Relaxed structures from a DFT study of interstitial H near the interface of amorphous HfO2 on amorphous InGa3Zn2O8

They can include metastable forms and reference structures, such as a clean host or a free molecule. Learned potentials proposed many of the starting structures, and made any amorphous part.

A periodic cell (Ga30HHf40In10O160Zn20, net moment 1 μB), relaxed in r2SCAN:
261
Lattice="11 0 0 0 11 0 0 0 25.96" pbc="T T T"
O 6.135 8.647 0.012
Ga 0.797 4.911 0.222
O 0.573 1.341 0.38
Ga 1.778 9.465 0.522
O 4.129 0.091 0.609
O 4.382 5.881 0.737
O 0.405 8.257 0.805
O 10.211 5.935 0.909
Zn 4.702 1.941 0.983
O 3.378 8.526 1.011
In 9.662 2.429 1.098
O 8.111 9.816 1.118
O 7.277 6.287 1.623
Zn 7.389 0.557 1.734
O 1.679 5.601 1.753
Zn 7.012 8.276 1.759
H 6.099 3.987 1.969
In 9.996 9.827 1.988
Ga 4.364 9.876 1.982
O 1.111 10.449 1.994
Ga 1.361 1.361 2.149
O 3.085 2.104 2.165
O 8.574 3.796 2.347
Zn 5.588 5.535 2.294
Ga 0.242 6.927 2.318
O 0.401 3.017 2.364
O 9.294 0.855 2.553
O 5.939 1.639 2.567
Zn 2.557 3.909 2.613
Ga 8.841 5.662 2.554
O 9.41 7.799 2.564
O 6.109 9.995 2.644
In 3.16 6.832 2.7
O 5.158 7.485 3.002
Zn 6.981 3.142 3.198
O 1.497 7.993 3.219
O 4.128 4.834 3.398
O 3.422 10.317 3.494
O 10.497 5.686 3.569
Zn 4.175 1.196 3.729
Ga 0.088 4.006 3.907
Ga 1.536 9.814 3.851
O 1.15 0.823 4.118
O 10.351 9.751 4.167
O 8.039 6.132 4.263
Ga 6.662 10.46 4.332
O 1.8 4.012 4.535
In 9.98 0.849 4.639
In 9.097 7.988 4.625
Ga 5.601 7.665 4.751
O 3.052 6.553 4.948
O 7.098 8.759 4.905
O 6.666 3.517 5.01
O 10.125 2.978 5.094
O 7.966 0.492 5.169
O 3.693 2.313 5.197
Ga 3.358 4.734 5.225
O 5.431 0.23 5.459
Ga 7.271 5.12 5.563
O 1.704 9.317 5.664
O 5.815 6.225 5.817
In 1.952 1.474 5.973
Ga 2.64 7.832 6.12
Zn 5.22 2.885 6.173
O 4.484 8.485 6.213
O 9.771 7.973 6.558
O 10.916 0.458 6.652
Zn 0.052 9.439 6.702
Ga 10.507 3.501 6.828
Ga 4.573 10.254 6.76
Ga 7.145 0.539 6.854
O 4.09 4.418 6.908
O 8.065 5.099 7.237
O 10.649 5.282 7.163
O 3.059 0.116 7.329
O 1.209 2.9 7.277
Zn 5.652 7.216 7.423
O 6.412 2.123 7.497
Ga 9.209 6.571 7.626
O 9.366 2.485 7.839
O 2.022 7.412 7.783
O 6.041 10.305 7.901
O 8.477 10.725 7.926
O 7.451 7.53 8.229
Ga 9.979 0.757 8.273
Zn 0.972 5.84 8.344
In 7.738 3.518 8.652
O 0.471 9.797 8.682
Ga 4.208 4.644 8.785
Ga 7.572 9.313 8.799
Ga 2.258 10.364 8.831
O 4.568 6.641 8.909
Zn 1.764 2.654 9.024
Zn 5.426 1.607 9.102
O 3.793 2.839 9.185
O 10.251 6.844 9.256
O 6.047 4.577 9.498
Ga 2.891 7.389 9.459
O 3.551 9.188 9.468
O 2.416 5.429 9.632
O 1.962 0.774 9.939
Ga 10.795 8.664 10.013
O 9.925 0.986 10.143
O 7.14 2.026 10.094
In 6.369 6.59 10.14
O 9.008 9.237 10.152
O 6.437 8.896 10.341
O 8.862 4.143 10.489
O 4.82 0.594 10.571
O 1.427 7.845 10.622
Ga 9.563 5.852 10.719
Ga 4.839 9.801 10.726
O 1.157 3.116 10.771
Ga 8.279 0.904 11.014
Zn 0.539 0.415 11.156
In 3.362 1.954 11.178
O 8.133 6.835 11.194
Ga 1.882 4.767 11.441
Zn 7.249 3.466 11.558
O 3.588 3.987 11.697
O 0.007 5.301 11.694
Ga 7.957 8.792 11.665
O 5.131 6.675 11.83
O 0.14 9.591 11.87
In 10.282 3.098 11.994
O 7.644 10.651 12.195
O 4.536 9.319 12.422
O 8.346 2.066 12.511
Ga 4.762 5.062 12.515
Ga 1.172 8.029 12.506
O 0.032 1.283 12.837
O 2.144 6.312 12.828
O 2.887 0.925 12.909
O 6.258 4.12 12.977
Zn 5.734 7.993 13.21
O 1.343 3.721 13.329
O 10.611 7.388 13.387
O 7.622 8.237 13.364
Zn 10.403 10.397 13.463
Zn 3.481 10.196 13.664
O 9.743 4.157 13.801
Hf 0.267 5.498 13.863
Hf 7.43 0.799 14.082
Hf 1.622 1.941 14.086
O 2.13 8.615 14.065
O 4.317 5.249 14.356
Zn 8.956 7.46 14.528
O 5.75 2.017 14.705
Hf 3.188 6.915 14.714
O 8.943 10.672 14.716
Hf 5.734 4.007 15.046
O 4.933 7.934 14.964
O 0.544 10.772 15.048
O 8.489 2.128 15.331
O 6.127 10.608 15.255
O 1.673 5.66 15.365
O 3.084 2.46 15.486
O 3.299 10.591 15.535
O 7.327 5.058 15.574
O 10.075 5.948 15.591
O 0.458 2.174 15.742
Hf 9.128 4.089 15.793
Hf 9.97 0.851 16.087
Hf 4.62 0.983 16.118
O 7.965 7.89 16.135
Hf 1.57 9.456 16.162
Hf 6.178 8.865 16.413
O 2.716 7.678 16.596
O 10.995 8.107 16.685
O 5.41 3.961 17.034
O 10.96 4.112 17.032
Hf 1.846 2.993 17.138
Hf 0.681 6.204 17.067
O 10.131 10.39 17.488
O 5.974 1.237 17.603
O 5.486 7.2 17.55
O 8.438 4.277 17.707
Hf 9.138 8.503 17.726
Hf 6.848 5.63 17.799
O 9.539 1.845 17.862
O 3.505 1.882 17.883
O 4.944 9.745 17.885
O 7.493 9.703 17.88
O 2.149 10.104 17.896
O 2.189 4.829 18
Hf 3.699 8.099 18.424
O 1.052 1.789 18.549
O 8.237 6.855 18.666
Hf 5.281 2.853 18.81
Hf 10.056 3.658 18.886
O 10.748 5.769 18.881
O 1.665 7.517 18.956
Hf 10.099 0.441 19.236
Hf 6.413 10.957 19.193
Hf 2.683 0.516 19.321
O 6.082 4.781 19.426
O 10.144 8.43 19.514
O 3.847 6.476 19.668
O 6.922 2.114 19.806
Hf 1.79 5.631 19.9
O 4.635 0.962 19.973
O 3.283 9.445 20.066
O 8.372 10.82 20.067
O 0.791 10.79 20.173
O 0.726 3.924 20.306
O 8.852 4.536 20.253
O 4.192 3.468 20.448
Hf 9.463 6.512 20.431
O 9.868 2.096 20.456
Hf 0.975 8.769 20.471
O 6.136 9.766 20.898
O 2.354 1.641 21.124
Hf 4.741 5.352 21.182
O 0.418 6.79 21.238
Hf 7.61 3.283 21.29
O 8.05 7.696 21.299
Hf 0.553 2.337 21.54
O 2.668 5.568 21.722
Hf 8.094 9.662 21.754
Hf 4.364 9.069 21.856
O 10.262 9.456 21.87
Hf 4.189 2.064 22.014
O 6.636 4.932 21.994
O 5.285 7.204 22.017
O 2.309 8.416 22.078
O 4.218 0.006 22.486
O 6.203 2.191 22.519
O 9.145 5.735 22.454
Hf 7.23 6.709 22.929
O 8.686 2.848 22.952
O 4.254 4.024 22.959
Hf 1.649 6.754 23.046
O 0.464 3.529 23.136
O 0.409 1.004 23.227
O 7.151 8.752 23.441
O 8.625 10.859 23.356
Hf 10.707 10.16 23.642
Hf 9.641 4.414 23.872
O 0.441 8.226 23.906
O 3.141 1.773 24.005
O 4.196 8.959 23.997
Hf 7.066 2.243 24.415
O 3.104 6.393 24.391
O 0.316 5.815 24.495
O 5.794 6.056 24.531
Hf 3.912 10.91 24.512
O 6.043 0.364 24.679
Hf 1.236 2.221 24.687
O 8.476 6.644 24.685
Hf 4.118 4.544 24.846
O 1.877 10.359 24.903
Hf 7.54 9.997 25.025
O 7.987 3.986 25.053
O 9.584 9.383 25.155
Hf 10.214 7.423 25.294
Hf 4.592 7.523 25.391
O 5.417 3.055 25.505
O 10.633 3.535 25.549
O 2.295 3.878 25.532
Zn 7.247 5.557 25.817
O 8.142 1.305 25.922

A periodic cell (Ga30HHf40In10O160Zn20, charge +1), relaxed in r2SCAN:
261
Lattice="11 0 0 0 11 0 0 0 25.96" pbc="T T T"
O 6.122 8.656 0.009
Ga 0.808 4.922 0.199
O 0.599 1.359 0.392
Ga 1.733 9.524 0.49
O 4.153 0.166 0.607
O 0.398 8.274 0.799
O 10.229 5.941 0.896
O 4.312 5.959 0.855
Zn 4.743 2.002 1.014
O 3.353 8.606 0.979
In 9.681 2.439 1.081
O 8.112 9.839 1.082
O 7.266 6.252 1.624
Zn 7.351 0.572 1.67
Zn 7.054 8.282 1.719
O 1.692 5.595 1.777
Ga 4.376 9.937 1.959
In 9.973 9.852 1.98
O 1.087 10.473 1.993
Ga 1.38 1.387 2.154
O 3.105 2.152 2.192
O 8.541 3.779 2.325
Zn 5.582 5.67 2.308
Ga 0.189 6.936 2.311
O 0.4 3.026 2.364
O 9.364 7.812 2.548
O 9.251 0.893 2.564
O 5.966 1.698 2.595
Zn 2.558 3.953 2.583
Ga 8.803 5.628 2.572
In 3.114 7 2.552
O 6.12 10.013 2.614
O 5.1 7.547 3.026
O 1.434 8.009 3.222
Zn 7.312 2.835 3.403
O 4.459 4.564 3.526
O 3.406 10.34 3.467
O 10.462 5.689 3.562
Zn 4.173 1.212 3.759
Ga 1.519 9.835 3.837
H 5.125 3.941 3.904
Ga 0.081 4.015 3.895
O 1.145 0.831 4.12
O 10.316 9.761 4.156
O 7.999 6.12 4.261
Ga 6.644 10.485 4.304
O 1.821 4.093 4.449
In 9.979 0.839 4.64
In 9.065 7.988 4.613
O 3.108 6.529 4.824
Ga 5.576 7.696 4.763
O 7.083 8.791 4.902
O 6.51 3.552 4.959
O 7.916 0.592 5.123
O 10.106 2.985 5.072
O 3.647 2.334 5.23
Ga 3.294 4.739 5.304
O 5.391 0.227 5.433
Ga 7.219 5.116 5.562
O 1.698 9.294 5.636
O 5.795 6.246 5.819
In 1.933 1.412 6.002
Ga 2.637 7.792 6.04
O 4.458 8.474 6.202
Zn 5.149 2.853 6.268
O 9.763 7.949 6.534
O 10.917 0.437 6.641
Zn 0.056 9.399 6.697
Ga 7.142 0.53 6.844
Ga 10.485 3.489 6.82
Ga 4.565 10.238 6.75
O 4.071 4.443 6.94
O 10.635 5.269 7.146
O 1.201 2.904 7.245
O 8.054 5.062 7.208
O 3.052 0.093 7.325
Zn 5.634 7.204 7.441
O 6.412 2.11 7.496
Ga 9.192 6.552 7.609
O 2.048 7.346 7.712
O 9.345 2.456 7.811
O 6.045 10.287 7.869
O 8.483 10.689 7.872
O 7.452 7.505 8.213
Ga 9.968 0.734 8.26
Zn 0.954 5.824 8.339
In 7.738 3.509 8.66
O 0.475 9.759 8.659
Ga 4.19 4.64 8.834
Ga 7.576 9.29 8.781
Ga 2.252 10.345 8.831
O 4.567 6.631 8.928
Zn 1.751 2.654 9.002
Zn 5.428 1.599 9.117
O 3.787 2.82 9.163
O 10.246 6.825 9.236
Ga 2.878 7.375 9.423
O 3.549 9.169 9.441
O 6.043 4.565 9.498
O 2.406 5.413 9.619
O 1.938 0.767 9.911
Ga 10.789 8.648 10.005
O 9.917 0.961 10.119
O 7.138 2.013 10.091
O 9.004 9.229 10.132
In 6.371 6.575 10.154
O 6.437 8.884 10.321
O 8.861 4.133 10.477
O 4.792 0.57 10.553
O 1.424 7.826 10.597
Ga 9.566 5.841 10.713
Ga 4.833 9.778 10.714
O 1.165 3.103 10.758
Ga 8.282 0.893 11.011
Zn 0.53 0.4 11.143
In 3.339 1.94 11.164
O 8.142 6.832 11.185
Ga 1.884 4.752 11.444
Zn 7.258 3.457 11.562
O 3.603 3.981 11.661
O 0.005 5.282 11.688
Ga 7.957 8.788 11.656
O 5.14 6.656 11.839
O 0.14 9.57 11.854
In 10.29 3.092 12.001
O 7.641 10.642 12.185
O 4.533 9.294 12.408
O 8.355 2.057 12.501
Ga 4.763 5.042 12.52
Ga 1.176 8.008 12.492
O 0.031 1.267 12.818
O 2.148 6.295 12.815
O 2.88 0.906 12.893
O 6.268 4.11 12.98
Zn 5.741 7.981 13.206
O 1.348 3.701 13.312
O 10.616 7.368 13.378
O 7.63 8.23 13.357
Zn 10.413 10.382 13.455
Zn 3.482 10.181 13.648
O 9.749 4.145 13.807
Hf 0.274 5.483 13.863
Hf 7.433 0.792 14.079
Hf 1.618 1.916 14.083
O 2.13 8.598 14.054
O 4.322 5.229 14.358
Zn 8.96 7.439 14.519
O 5.751 2.011 14.71
Hf 3.196 6.903 14.709
O 8.955 10.666 14.704
Hf 5.755 4.001 15.049
O 4.942 7.918 14.96
O 0.568 10.79 15.031
O 6.135 10.598 15.239
O 8.485 2.12 15.326
O 1.683 5.644 15.361
O 3.076 2.43 15.481
O 3.307 10.569 15.52
O 7.351 5.046 15.581
O 10.09 5.933 15.593
O 0.44 2.197 15.725
Hf 9.149 4.07 15.805
Hf 9.977 0.849 16.074
Hf 4.625 0.962 16.113
O 7.975 7.868 16.132
Hf 1.576 9.45 16.149
Hf 6.194 8.857 16.397
O 2.722 7.67 16.587
O 0.005 8.099 16.675
O 5.421 3.985 17.038
O 10.977 4.113 17.049
Hf 1.854 2.99 17.128
Hf 0.698 6.199 17.064
O 10.155 10.385 17.469
O 5.992 1.249 17.587
O 5.503 7.212 17.554
O 8.456 4.282 17.724
Hf 9.152 8.498 17.714
O 9.555 1.849 17.847
Hf 6.866 5.636 17.796
O 3.522 1.88 17.874
O 7.51 9.703 17.855
O 4.953 9.765 17.854
O 2.169 10.08 17.889
O 2.209 4.826 17.997
Hf 3.712 8.111 18.41
O 1.072 1.771 18.532
O 8.255 6.858 18.673
Hf 5.295 2.858 18.795
Hf 10.071 3.662 18.894
O 10.767 5.771 18.89
O 1.683 7.515 18.955
Hf 10.119 0.441 19.215
Hf 6.429 10.96 19.163
Hf 2.706 0.506 19.302
O 6.12 4.779 19.438
O 10.158 8.428 19.505
O 3.871 6.485 19.658
O 6.936 2.122 19.796
Hf 1.81 5.629 19.894
O 4.656 0.967 19.964
O 8.384 10.823 20.041
O 3.309 9.449 20.058
O 0.809 10.791 20.164
O 0.757 3.916 20.3
O 8.893 4.546 20.296
O 9.9 2.09 20.435
O 4.208 3.477 20.437
Hf 9.479 6.526 20.438
Hf 0.989 8.772 20.459
O 6.143 9.758 20.856
O 2.384 1.619 21.11
Hf 4.759 5.367 21.163
O 0.431 6.792 21.244
Hf 7.596 3.305 21.273
O 8.052 7.693 21.308
Hf 0.586 2.316 21.512
O 2.69 5.587 21.718
Hf 8.095 9.668 21.72
Hf 4.385 9.077 21.847
O 10.267 9.449 21.847
Hf 4.214 2.056 21.985
O 6.643 4.954 22.012
O 5.282 7.206 22.04
O 2.325 8.43 22.07
O 4.263 0.009 22.488
O 6.215 2.208 22.522
O 9.151 5.782 22.526
O 8.704 2.832 22.911
O 4.258 4.019 22.943
Hf 7.23 6.736 22.946
Hf 1.662 6.772 23.035
O 0.521 3.518 23.113
O 0.417 1.015 23.215
O 8.634 10.853 23.327
O 7.088 8.797 23.393
Hf 10.711 10.171 23.608
Hf 9.707 4.361 23.809
O 0.463 8.247 23.904
O 3.179 1.791 23.995
O 4.179 8.972 24.008
Hf 7.084 2.277 24.409
O 3.1 6.385 24.411
O 0.312 5.826 24.48
Hf 3.949 10.933 24.512
O 5.759 6.037 24.588
O 6.075 0.385 24.686
Hf 1.271 2.202 24.681
O 8.392 6.839 24.744
Hf 4.123 4.538 24.799
O 1.889 10.427 24.89
O 8.032 4.033 24.993
Hf 7.555 9.99 24.981
O 9.617 9.43 25.149
Hf 10.213 7.442 25.274
Hf 4.579 7.54 25.383
O 5.453 3.109 25.529
O 10.657 3.533 25.526
O 2.307 3.882 25.537
Zn 7.29 5.569 25.799
O 8.164 1.351 25.909

A periodic cell (Ga30HHf40In10O160Zn20, charge -1), relaxed in r2SCAN:
261
Lattice="11 0 0 0 11 0 0 0 25.96" pbc="T T T"
O 6.181 8.606 0.021
Ga 0.817 4.904 0.239
O 0.579 1.342 0.385
Ga 1.819 9.467 0.538
O 4.376 5.829 0.697
O 4.212 10.966 0.663
O 0.36 8.334 0.81
O 10.249 5.963 0.902
Zn 4.806 1.837 1.027
O 3.363 8.463 0.961
O 8.225 9.823 1.034
In 9.679 2.455 1.129
Zn 7.442 0.527 1.725
O 7.254 6.29 1.69
Zn 7.182 8.262 1.731
H 6.132 3.788 1.763
O 1.686 5.602 1.764
In 10.056 9.836 2.021
O 1.175 10.466 2.009
Ga 1.404 1.368 2.137
O 3.133 2.104 2.134
Zn 5.55 5.227 2.129
Ga 4.476 9.672 2.062
Ga 0.236 6.944 2.32
O 0.469 3.032 2.358
O 8.675 3.799 2.43
O 9.345 0.851 2.549
Ga 8.821 5.661 2.62
O 9.387 7.817 2.583
O 6.277 9.942 2.619
O 5.993 1.514 2.664
Zn 2.585 3.886 2.652
In 3.146 6.806 2.753
O 4.943 7.809 3.028
Zn 6.946 3.173 3.132
O 1.491 8.027 3.197
O 4.089 4.924 3.436
O 3.492 10.309 3.502
O 10.522 5.707 3.576
Zn 4.207 1.168 3.694
Ga 0.094 4.016 3.893
Ga 1.621 9.837 3.851
O 1.178 0.827 4.119
O 10.335 9.77 4.2
O 8.083 6.175 4.326
Ga 6.708 10.535 4.295
In 9.999 0.873 4.636
O 1.798 3.938 4.59
In 9.075 8.044 4.649
Ga 5.577 7.785 4.72
O 6.662 3.554 4.975
O 2.891 6.552 5.007
O 7.09 8.825 4.967
O 10.144 2.988 5.093
O 7.995 0.545 5.172
O 3.739 2.272 5.172
Ga 3.33 4.779 5.241
O 5.5 0.22 5.517
Ga 7.212 5.161 5.543
O 5.748 6.285 5.725
O 1.701 9.355 5.671
In 1.961 1.562 5.942
Zn 5.237 2.91 6.128
Ga 2.611 7.867 6.156
O 4.451 8.515 6.245
O 9.76 8.004 6.585
O 10.91 0.497 6.662
Zn 0.032 9.485 6.676
Ga 7.113 0.562 6.83
Ga 10.501 3.514 6.823
Ga 4.561 10.281 6.786
O 4.1 4.428 6.904
O 7.981 5.15 7.242
O 10.596 5.293 7.185
O 3.046 0.158 7.336
O 1.205 2.938 7.294
Zn 5.619 7.204 7.383
O 6.4 2.155 7.489
Ga 9.168 6.593 7.619
O 9.352 2.516 7.845
O 1.979 7.446 7.814
O 8.444 10.745 7.913
O 5.993 10.375 7.98
O 7.4 7.564 8.222
Ga 9.946 0.779 8.262
Zn 0.938 5.863 8.342
In 7.708 3.538 8.635
O 0.449 9.82 8.683
Ga 4.195 4.641 8.783
Ga 7.529 9.346 8.796
Ga 2.235 10.383 8.818
O 4.544 6.645 8.893
Zn 1.749 2.649 9.034
Zn 5.416 1.573 9.079
O 3.782 2.839 9.188
O 10.217 6.863 9.258
O 6.025 4.587 9.524
Ga 2.87 7.4 9.467
O 3.522 9.204 9.477
O 2.391 5.439 9.63
O 1.954 0.78 9.954
Ga 10.769 8.675 9.998
O 9.905 1 10.139
O 7.124 2.033 10.081
In 6.345 6.614 10.121
O 8.98 9.257 10.145
O 6.412 8.907 10.355
O 8.841 4.153 10.486
O 4.822 0.609 10.595
O 1.398 7.853 10.625
Ga 9.539 5.862 10.716
Ga 4.814 9.815 10.727
O 1.133 3.127 10.776
Ga 8.258 0.914 11.007
Zn 0.516 0.423 11.151
In 3.361 1.964 11.178
O 8.108 6.846 11.188
Ga 1.86 4.779 11.432
Zn 7.216 3.473 11.534
O 3.567 3.999 11.697
O 10.984 5.312 11.694
Ga 7.938 8.801 11.658
O 5.112 6.685 11.822
O 0.115 9.601 11.87
In 10.257 3.105 11.983
O 7.631 10.663 12.196
O 4.508 9.324 12.423
O 8.325 2.077 12.505
Ga 4.75 5.07 12.506
Ga 1.151 8.042 12.504
O 0.023 1.294 12.841
O 2.125 6.323 12.823
O 2.881 0.942 12.915
O 6.239 4.118 12.971
Zn 5.717 8.003 13.2
O 1.336 3.738 13.333
O 10.594 7.398 13.392
O 7.605 8.248 13.36
Zn 10.389 10.406 13.463
Zn 3.462 10.208 13.667
O 9.736 4.157 13.798
Hf 0.253 5.506 13.86
Hf 7.42 0.805 14.077
Hf 1.614 1.961 14.08
O 2.116 8.622 14.063
O 4.305 5.256 14.35
Zn 8.945 7.478 14.522
O 5.743 2.018 14.704
Hf 3.177 6.924 14.707
O 8.928 10.672 14.716
Hf 5.716 4.008 15.043
O 4.925 7.938 14.959
O 0.522 10.752 15.053
O 8.487 2.128 15.328
O 6.118 10.609 15.252
O 1.663 5.671 15.358
O 3.081 2.468 15.489
O 3.286 10.597 15.538
O 7.314 5.055 15.568
O 10.067 5.946 15.591
O 0.462 2.154 15.745
Hf 9.118 4.089 15.789
Hf 9.962 0.843 16.088
Hf 4.616 0.982 16.121
O 7.963 7.893 16.131
Hf 1.563 9.452 16.169
Hf 6.173 8.865 16.41
O 2.717 7.681 16.592
O 10.991 8.099 16.689
O 5.403 3.946 17.029
O 10.955 4.102 17.024
Hf 1.842 2.979 17.143
Hf 0.676 6.196 17.067
O 5.485 7.194 17.543
O 10.124 10.384 17.491
O 5.973 1.225 17.602
O 8.432 4.269 17.699
Hf 9.134 8.496 17.732
Hf 6.845 5.623 17.799
O 9.537 1.838 17.863
O 3.503 1.87 17.887
O 4.939 9.736 17.877
O 7.487 9.694 17.881
O 2.14 10.1 17.902
O 2.187 4.819 17.991
Hf 3.7 8.09 18.428
O 1.047 1.772 18.553
O 8.234 6.846 18.66
Hf 5.285 2.842 18.815
Hf 10.053 3.65 18.885
O 10.745 5.757 18.875
O 1.667 7.504 18.948
Hf 10.112 0.438 19.238
Hf 6.421 10.952 19.201
Hf 2.689 0.503 19.335
O 6.072 4.775 19.415
O 10.149 8.415 19.511
O 3.847 6.463 19.664
O 6.932 2.1 19.8
Hf 1.794 5.619 19.897
O 4.642 0.944 19.973
O 3.292 9.439 20.064
O 8.387 10.804 20.064
O 8.845 4.525 20.241
O 0.796 10.776 20.181
O 0.726 3.912 20.294
Hf 9.468 6.497 20.436
O 9.866 2.091 20.462
O 4.202 3.446 20.451
Hf 0.983 8.751 20.472
O 6.146 9.757 20.898
O 2.359 1.636 21.128
Hf 4.748 5.333 21.186
O 0.43 6.775 21.233
Hf 7.627 3.256 21.302
O 8.053 7.673 21.294
Hf 0.555 2.335 21.551
O 2.674 5.537 21.71
Hf 8.103 9.642 21.752
Hf 4.374 9.06 21.876
O 10.288 9.415 21.871
Hf 4.198 2.049 22.036
O 6.649 4.912 21.981
O 5.289 7.185 22.017
O 2.333 8.39 22.061
O 9.16 5.718 22.439
O 6.218 2.174 22.508
O 4.228 10.992 22.509
Hf 7.239 6.678 22.938
O 8.699 2.85 22.964
O 4.27 4.01 22.952
O 0.47 3.523 23.138
Hf 1.68 6.726 23.051
O 0.411 0.997 23.223
O 8.62 10.859 23.324
O 7.154 8.721 23.427
Hf 10.749 10.13 23.628
Hf 9.636 4.425 23.898
O 0.532 8.224 23.932
O 3.15 1.757 24.015
O 4.214 8.95 24.011
Hf 7.077 2.229 24.426
O 3.147 6.37 24.361
O 0.34 5.801 24.481
O 5.834 6.035 24.535
Hf 3.939 10.9 24.56
O 6.067 0.345 24.674
Hf 1.243 2.211 24.69
O 8.523 6.582 24.677
Hf 4.139 4.507 24.858
O 1.898 10.38 24.92
O 9.564 9.308 25.025
Hf 7.553 9.971 25.002
O 7.976 3.986 25.062
Hf 10.253 7.408 25.283
Hf 4.612 7.503 25.402
O 5.398 2.971 25.465
O 2.3 3.873 25.519
O 10.641 3.541 25.557
O 8.156 1.335 25.939
Zn 7.274 5.565 25.872
